Relaxed surfaces of Fe4N (I4/mmm)

Miller indices refer to the conventional cell with roughly a = 3.9 Å, c = 7.3 Å. A slab's termination, or an adsorbate's site, needn't be the most stable one. Unless it was free, the lattice is the bulk crystal's, which may come from another functional.

A (001) slab (12 Fe and 3 N atoms, net moment 34.7 μB), relaxed in r2SCAN with the first 5 atoms held:
15
Lattice="3.8593 0 0 0 3.8593 0 0 0 23.3012" pbc="T T F"
Fe 1.93 0 10.675
Fe 0 1.93 10.675
N 1.93 1.93 10.675
Fe 0 0 12.331
Fe 1.93 1.93 12.626
N 0 0 6.9
Fe 1.93 0 7.185
Fe 0 1.93 7.185
Fe 1.93 1.93 8.748
Fe 0 0 9.021
N 0 0 14.309
Fe 1.93 0 14.265
Fe 0 1.93 14.265
Fe 1.93 1.93 15.874
Fe 0 0 16.264

A (100) slab (24 Fe and 6 N atoms, net moment 68.4 μB), relaxed in r2SCAN:
30
Lattice="3.8593 0 0 0 7.2109 0 0 0 23.7883" pbc="T T F"
N 1.93 3.605 6.88
Fe 0 0 7.05
Fe 0 3.605 7.066
Fe 1.93 1.682 7.194
Fe 1.93 5.529 7.194
Fe 0 1.959 8.942
Fe 0 5.252 8.942
Fe 1.93 0 9.014
Fe 1.93 3.605 8.959
N 0 0 9.058
Fe 0 3.605 10.907
N 1.93 3.605 10.894
Fe 0 0 10.951
Fe 1.93 1.651 10.96
Fe 1.93 5.56 10.96
Fe 0 1.954 12.828
Fe 1.93 3.605 12.837
Fe 0 5.256 12.828
N 0 0 12.894
Fe 1.93 0 12.881
N 1.93 3.605 14.731
Fe 0 0 14.829
Fe 1.93 1.646 14.846
Fe 0 3.605 14.774
Fe 1.93 5.565 14.846
Fe 0 1.923 16.594
Fe 0 5.288 16.594
Fe 1.93 0 16.722
Fe 1.93 3.605 16.739
N 0 0 16.908

A (112) slab (40 Fe and 10 N atoms, net moment 113.3 μB), relaxed in r2SCAN:
50
Lattice="5.4579 0 0 0 9.0436 0 0 0 25.0197" pbc="T T F"
N 0 0.02 7.132
Fe 2.729 3.165 8.032
Fe 1.326 0.788 8.109
Fe 4.132 0.788 8.109
Fe 0 7.471 8.062
Fe 0 3.038 8.209
Fe 1.302 5.174 8.331
Fe 4.156 5.174 8.331
Fe 2.729 7.741 8.284
N 2.729 1.66 9.137
N 2.729 6.118 9.202
Fe 0 0.339 10.164
Fe 1.365 2.466 10.315
Fe 4.093 2.466 10.315
Fe 1.355 6.963 10.339
Fe 4.103 6.963 10.339
Fe 2.729 0.125 10.368
Fe 0 4.821 10.363
Fe 2.729 4.6 10.501
N 0 7.83 11.394
N 0 3.249 11.461
Fe 2.729 1.983 12.381
Fe 2.729 6.468 12.404
Fe 1.365 8.676 12.456
Fe 4.093 8.676 12.456
Fe 0 1.73 12.639
Fe 1.364 4.081 12.564
Fe 4.094 4.081 12.564
Fe 0 6.288 12.615
N 2.729 0.464 13.559
N 2.729 4.926 13.626
Fe 0 8.157 14.518
Fe 1.364 1.247 14.705
Fe 4.094 1.247 14.705
Fe 0 3.589 14.652
Fe 1.374 5.794 14.681
Fe 4.084 5.794 14.681
Fe 2.729 7.935 14.657
Fe 2.729 3.374 14.855
N 0 6.638 15.818
N 0 2.053 15.883
Fe 0 5.016 16.736
Fe 1.427 7.583 16.688
Fe 4.031 7.583 16.688
Fe 2.729 0.675 16.811
Fe 1.403 2.925 16.91
Fe 4.055 2.925 16.91
Fe 0 0.548 16.988
Fe 2.729 5.286 16.958
N 2.729 3.693 17.888

A (101) slab (32 Fe and 8 N atoms, net moment 87.8 μB), relaxed in r2SCAN:
40
Lattice="3.8593 0 0 0 8.1787 0 0 0 27.7506" pbc="T T F"
Fe 0 1.243 7.358
Fe 1.93 2.253 8.211
Fe 0 6.206 8.358
N 1.93 4.032 8.639
N 0 8.041 8.625
Fe 0 3.854 8.703
Fe 1.93 8.084 8.809
Fe 1.93 5.603 9.657
Fe 0 1.613 9.809
Fe 1.93 3.208 10.534
Fe 0 7.294 10.505
Fe 0 4.669 11.123
Fe 1.93 0.575 11.233
Fe 0 2.287 12.217
N 1.93 2.274 12.198
N 0 6.355 12.168
Fe 1.93 6.356 12.158
Fe 1.93 4.001 13.098
Fe 0 8.079 13.114
Fe 1.93 1.368 13.899
Fe 0 5.436 13.851
Fe 1.93 6.905 14.637
Fe 0 2.804 14.653
Fe 1.93 4.518 15.533
Fe 0 0.449 15.592
N 1.93 0.45 15.583
N 0 4.531 15.552
Fe 0 6.229 16.517
Fe 1.93 2.136 16.627
Fe 0 3.596 17.217
Fe 1.93 7.69 17.246
Fe 1.93 5.192 17.941
Fe 0 1.201 18.094
Fe 0 6.899 18.941
Fe 1.93 2.951 19.048
N 0 2.773 19.112
N 1.93 6.942 19.125
Fe 1.93 0.599 19.393
Fe 0 4.552 19.54
Fe 1.93 5.561 20.392

A (105) slab (64 Fe and 16 N atoms, net moment 182.2 μB), relaxed in r2SCAN:
80
Lattice="3.8593 0 0 0 20.6 0 0 0 24.9475" pbc="T T F"
Fe 0 1.713 7.399
Fe 1.93 5.143 7.432
Fe 0 15.466 7.525
N 1.93 10.164 7.568
Fe 0 10.38 7.701
N 0 20.421 7.719
Fe 1.93 20.545 8.024
Fe 0 4.081 8.308
Fe 1.93 14.275 8.317
Fe 1.93 8.525 8.473
Fe 1.93 2.441 8.633
N 1.93 6.601 8.689
Fe 0 12.669 8.704
Fe 0 18.79 8.722
Fe 0 6.556 8.932
N 0 16.895 8.887
Fe 1.93 16.815 9.079
Fe 1.93 11.117 9.272
Fe 0 0.621 9.684
Fe 0 9.079 9.812
Fe 1.93 4.854 9.85
Fe 0 15.167 9.884
Fe 1.93 19.233 10.152
Fe 0 3.01 10.527
N 1.93 3.008 10.472
N 0 13.372 10.51
Fe 1.93 13.387 10.583
Fe 1.93 7.306 10.707
Fe 0 17.558 10.994
Fe 0 11.561 11.11
Fe 1.93 1.209 11.186
Fe 0 5.482 11.204
Fe 1.93 15.876 11.418
N 0 9.73 11.647
Fe 1.93 9.718 11.625
Fe 0 20.018 11.929
N 1.93 20.018 11.921
Fe 1.93 3.754 12.256
Fe 0 7.929 12.268
Fe 0 14.165 12.289
Fe 0 1.839 12.692
Fe 1.93 12.029 12.658
Fe 1.93 18.265 12.679
N 0 6.176 13.026
Fe 1.93 6.176 13.019
Fe 0 16.476 13.322
N 1.93 16.464 13.301
Fe 0 10.317 13.529
Fe 1.93 0.112 13.744
Fe 0 4.385 13.762
Fe 1.93 14.632 13.837
Fe 1.93 8.636 13.953
Fe 0 18.887 14.24
Fe 1.93 2.584 14.421
Fe 0 12.807 14.365
N 1.93 12.822 14.437
N 0 2.586 14.476
Fe 0 6.961 14.796
Fe 0 0.74 15.097
Fe 1.93 11.026 15.064
Fe 1.93 17.115 15.136
Fe 1.93 4.972 15.264
Fe 0 15.077 15.676
Fe 0 9.379 15.869
Fe 1.93 19.638 16.016
N 1.93 9.299 16.06
Fe 1.93 7.404 16.225
Fe 1.93 13.525 16.243
Fe 0 3.152 16.314
N 0 19.592 16.259
Fe 0 17.669 16.475
Fe 1.93 1.513 16.64
Fe 0 11.918 16.631
Fe 0 5.649 16.924
N 1.93 5.773 17.228
Fe 1.93 15.814 17.247
Fe 1.93 10.728 17.423
N 0 16.03 17.379
Fe 0 0.451 17.515
Fe 1.93 3.88 17.549

A (001) slab (48 Fe and 12 N atoms, net moment 136.3 μB), relaxed in r2SCAN:
60
Lattice="3.8593 0 0 0 15.4373 0 0 0 25.2514" pbc="T T F"
Fe 0 12.464 7.079
Fe 0 15.31 7.213
Fe 1.93 1.518 7.321
Fe 1.93 13.811 7.555
N 0 3.93 8.743
N 0 11.469 8.751
Fe 0 2.033 8.884
Fe 1.93 3.838 8.89
N 0 7.672 8.864
Fe 1.93 11.621 8.963
Fe 1.93 7.654 9.14
N 0 0.099 9.153
Fe 1.93 0.145 9.25
Fe 0 5.776 9.157
Fe 0 9.568 9.19
Fe 0 13.583 9.242
Fe 1.93 2.147 10.746
Fe 1.93 5.666 10.69
Fe 1.93 9.634 10.688
Fe 1.93 13.446 10.671
Fe 0 3.826 10.893
Fe 0 11.547 10.858
Fe 0 7.696 10.986
Fe 0 0.129 11.073
Fe 1.93 11.552 12.514
Fe 0 13.463 12.516
Fe 1.93 0 12.626
Fe 0 5.792 12.633
N 1.93 5.795 12.626
Fe 1.93 7.719 12.626
Fe 0 9.645 12.619
N 1.93 9.642 12.626
N 1.93 13.484 12.592
Fe 0 1.974 12.736
N 1.93 1.954 12.659
Fe 1.93 3.885 12.737
Fe 0 15.309 14.179
Fe 0 7.742 14.266
Fe 0 3.89 14.393
Fe 0 11.612 14.359
Fe 1.93 13.29 14.506
Fe 1.93 1.991 14.581
Fe 1.93 5.804 14.563
Fe 1.93 9.771 14.562
Fe 0 1.854 16.01
Fe 1.93 15.293 16.002
Fe 0 5.87 16.061
Fe 1.93 7.783 16.111
Fe 0 9.662 16.094
N 0 15.339 16.099
Fe 1.93 3.816 16.288
N 0 7.765 16.387
Fe 1.93 11.599 16.362
Fe 0 13.404 16.368
N 0 3.968 16.5
N 0 11.507 16.509
Fe 1.93 1.626 17.696
Fe 1.93 13.919 17.93
Fe 0 0.127 18.039
Fe 0 2.973 18.173
